Relaxed structures: R-3m B6As(10-11) on F-43m NbRuSb(110)

2 cells of B6As(10-11) on 2 of NbRuSb(110), with [1-210] along [001]; the film is strained by +0.3% and +0.3% in the plane and −0.1% along its normal. The learned potential PET-MAD placed the film on the substrate, for up to three pairs of terminations. DFT then relaxed up to 6 Å on each side of the interface, with the rest of the substrate held and the rest of the film rigid, and the same atoms of each slab alone.

The interface (16 As, 96 B, 22 Nb, 22 Ru and 22 Sb atoms), relaxed in r2SCAN+rVV10:
178
Lattice="0 6.1499 0 -8.6973 0 0 0 0 56" pbc="T T F"
Sb -4.35 3.187 6.934
Sb -0.001 3.187 6.934
Nb -4.349 0.055 7.221
Nb 0 0.055 7.221
Ru -6.52 1.536 7.243
Ru -2.171 1.536 7.243
Nb -6.522 3.064 9.19
Nb -2.174 3.064 9.19
Ru -4.349 4.665 9.249
Ru 0 4.665 9.249
Sb -6.522 6.14 9.315
Sb -2.174 6.14 9.315
Sb -4.349 3.084 11.408
Sb 0 3.084 11.408
Nb -4.348 0.014 11.452
Nb 0 0.014 11.452
Ru -6.524 1.543 11.451
Ru -2.175 1.543 11.451
Sb -6.523 0 13.599
Sb -2.174 0 13.599
Nb -6.523 3.075 13.599
Nb -2.174 3.075 13.599
Ru -4.349 4.612 13.599
Ru 0 4.612 13.599
Nb -4.349 0 15.773
Nb 0 0 15.773
Ru -6.523 1.538 15.773
Ru -2.174 1.538 15.773
Sb -4.349 3.075 15.773
Sb 0 3.075 15.773
Sb -6.523 0 17.947
Sb -2.174 0 17.947
Nb -6.523 3.075 17.947
Nb -2.174 3.075 17.947
Ru -4.349 4.612 17.947
Ru 0 4.612 17.947
Nb -4.349 0 20.122
Nb 0 0 20.122
Ru -6.523 1.538 20.122
Ru -2.174 1.538 20.122
Sb -4.349 3.075 20.122
Sb 0 3.075 20.122
Sb -6.523 0 22.296
Sb -2.174 0 22.296
Nb -6.523 3.075 22.296
Nb -2.174 3.075 22.296
Ru -4.349 4.612 22.296
Ru 0 4.612 22.296
Ru -6.522 1.538 24.458
Ru -2.171 1.534 24.476
Sb -8.694 3.073 24.466
Sb -4.348 3.071 24.464
Nb -8.692 6.139 24.474
Nb -4.351 6.139 24.471
Sb -6.517 0.047 26.618
Nb -2.17 3.03 26.636
Nb -6.52 3.107 26.648
Ru -8.691 4.631 26.637
Ru -4.35 4.634 26.627
Sb -2.174 6.121 26.619
Nb -8.686 0.141 28.727
Nb -4.348 0.137 28.748
Ru -2.17 1.573 28.722
Ru -6.513 1.735 28.726
Sb -4.372 3.339 28.941
Sb -8.662 3.334 28.97
As -6.528 5.986 30.35
As -2.179 3.064 30.556
B -1.222 6.133 30.809
B -5.638 2.953 30.927
B -3.127 6.126 30.856
B -7.399 2.959 30.974
B -2.173 1.326 31.52
B -6.519 1.528 31.5
B -6.516 4.356 31.494
B -2.167 4.801 31.46
B -0.641 0.896 32.302
B -4.987 2.009 32.316
B -4.983 3.959 32.309
B -0.631 5.132 32.285
B -3.666 0.865 32.386
B -8.015 2.038 32.398
B -8.02 3.935 32.39
B -3.671 5.153 32.368
B -2.144 1.306 33.238
B -6.492 1.596 33.228
B -6.493 4.371 33.217
B -2.143 4.702 33.195
B -5.556 2.988 33.684
B -1.205 6.075 33.679
B -7.353 2.988 33.91
B -3.001 6.073 33.911
As -2.171 3.006 34.272
As -6.522 6.061 34.283
As -4.348 2.997 35.26
As -0.003 6.07 35.26
B -7.868 2.996 35.608
B -3.519 6.071 35.608
B -0.953 2.998 35.86
B -5.302 6.073 35.86
B -4.382 1.308 36.319
B -0.023 1.61 36.317
B -0.034 4.383 36.319
B -4.372 4.685 36.317
B -2.848 0.873 37.109
B -7.194 2.042 37.111
B -7.196 3.948 37.109
B -2.846 5.117 37.111
B -5.869 0.873 37.256
B -1.514 2.04 37.255
B -1.521 3.948 37.256
B -5.863 5.115 37.255
B -4.341 1.305 38.049
B -8.677 1.608 38.048
B -8.69 4.38 38.049
B -4.328 4.683 38.048
B -7.763 2.994 38.508
B -3.414 6.069 38.508
B -0.85 2.993 38.757
B -5.198 6.068 38.757
As -4.348 2.994 39.117
As 0.001 6.069 39.117
As -6.538 2.995 40.09
As -2.189 6.07 40.09
B -1.347 2.996 40.452
B -5.696 6.071 40.452
B -3.13 2.998 40.705
B -7.478 6.073 40.705
B -6.559 1.308 41.164
B -2.2 1.61 41.161
B -2.211 4.383 41.164
B -6.548 4.685 41.161
B -5.025 0.873 41.954
B -0.674 2.042 41.956
B -0.676 3.948 41.954
B -5.022 5.117 41.956
B -8.046 0.873 42.1
B -3.691 2.04 42.099
B -3.698 3.948 42.1
B -8.04 5.115 42.099
B -6.518 1.305 42.893
B -2.156 1.608 42.892
B -2.169 4.38 42.893
B -6.505 4.683 42.892
B -1.242 2.994 43.353
B -5.591 6.069 43.353
B -3.027 2.993 43.601
B -7.375 6.068 43.601
As -6.525 2.994 43.962
As -2.176 6.069 43.962
As -0.015 2.995 44.917
As -4.364 6.07 44.917
B -3.537 2.994 45.321
B -7.885 6.069 45.321
B -5.308 2.994 45.543
B -0.959 6.069 45.543
B -0.041 1.323 46.002
B -4.39 1.592 46.003
B -4.39 4.398 46.002
B -0.041 4.667 46.003
B -7.215 0.883 46.817
B -2.866 2.033 46.817
B -2.866 3.958 46.817
B -7.215 5.108 46.817
B -1.545 0.921 46.901
B -5.892 1.992 46.903
B -5.894 3.996 46.901
B -1.544 5.067 46.903
B -0.015 1.391 47.768
B -4.364 1.522 47.77
B -4.364 4.466 47.768
B -0.015 4.597 47.77
B -3.538 2.995 48.115
B -7.887 6.07 48.115
B -5.203 2.994 48.169
B -0.854 6.069 48.169
As -8.674 2.99 49.052
As -4.325 6.065 49.052

The strained slab of R-3m B6As(10-11) alone (16 As and 96 B atoms), relaxed in r2SCAN+rVV10:
112
Lattice="0 6.1499 0 -8.6973 0 0 0 0 32" pbc="T T F"
As -3.239 2.708 6.556
As -5.653 5.784 6.565
B -7.06 2.709 7.4
B -5.268 2.709 7.441
B -1.842 5.783 7.369
B -3.625 5.783 7.482
B -6.321 1.234 7.75
B -6.321 4.183 7.749
B -2.596 1.109 7.762
B -2.596 4.307 7.763
B -0.833 0.642 8.427
B -0.833 4.774 8.427
B -8.061 1.737 8.507
B -8.061 3.68 8.507
B -5.066 1.73 8.902
B -5.066 3.687 8.902
B -3.814 0.569 8.977
B -3.814 4.848 8.977
B -2.228 1.042 9.521
B -6.643 1.303 9.531
B -6.642 4.114 9.53
B -2.228 4.375 9.522
B -1.262 5.783 9.905
B -5.792 2.709 10.133
B -7.528 2.709 10.189
B -3.019 5.784 10.3
As -2.266 2.708 10.614
As -6.656 5.783 10.62
As -4.477 2.709 11.62
As -0.119 5.784 11.56
B -7.98 2.708 11.944
B -3.631 5.783 11.944
B -1.065 2.711 12.196
B -5.413 5.786 12.196
B -4.494 1.021 12.655
B -0.135 1.322 12.653
B -0.146 4.096 12.655
B -4.484 4.397 12.653
B -2.96 0.585 13.445
B -7.306 1.755 13.447
B -7.308 3.66 13.445
B -2.957 4.83 13.447
B -5.981 0.586 13.592
B -1.626 1.753 13.591
B -1.633 3.66 13.592
B -5.975 4.828 13.591
B -4.453 1.017 14.385
B -0.091 1.32 14.383
B -0.104 4.092 14.385
B -4.44 4.395 14.383
B -7.875 2.706 14.844
B -3.526 5.781 14.844
B -0.962 2.705 15.093
B -5.31 5.78 15.093
As -4.46 2.706 15.453
As -0.111 5.781 15.453
As -6.65 2.708 16.426
As -2.301 5.783 16.426
B -1.459 2.708 16.788
B -5.808 5.783 16.788
B -3.242 2.711 17.041
B -7.59 5.786 17.041
B -6.671 1.021 17.5
B -2.312 1.322 17.497
B -2.322 4.096 17.5
B -6.66 4.397 17.497
B -5.136 0.585 18.29
B -0.786 1.755 18.292
B -0.788 3.66 18.29
B -5.134 4.83 18.292
B -8.158 0.586 18.436
B -3.803 1.753 18.435
B -3.809 3.66 18.436
B -8.152 4.828 18.435
B -6.63 1.017 19.229
B -2.268 1.32 19.228
B -2.281 4.092 19.229
B -6.617 4.395 19.228
B -1.354 2.706 19.689
B -5.703 5.781 19.689
B -3.138 2.705 19.937
B -7.487 5.78 19.937
As -6.636 2.706 20.298
As -2.288 5.781 20.298
As -0.127 2.708 21.253
As -4.476 5.783 21.253
B -3.648 2.706 21.656
B -7.997 5.781 21.656
B -5.42 2.707 21.879
B -1.071 5.782 21.879
B -0.153 1.036 22.338
B -4.502 1.304 22.339
B -4.502 4.111 22.338
B -0.153 4.379 22.339
B -7.327 0.596 23.153
B -1.657 0.634 23.237
B -6.004 1.704 23.239
B -2.978 1.745 23.153
B -6.006 3.709 23.237
B -2.978 3.671 23.153
B -7.327 4.82 23.153
B -1.655 4.779 23.239
B -0.127 1.103 24.104
B -4.476 1.234 24.105
B -4.476 4.178 24.104
B -0.127 4.309 24.105
B -5.315 2.707 24.505
B -3.65 2.708 24.451
B -7.999 5.783 24.451
B -0.966 5.782 24.505
As -0.088 2.703 25.387
As -4.437 5.778 25.387
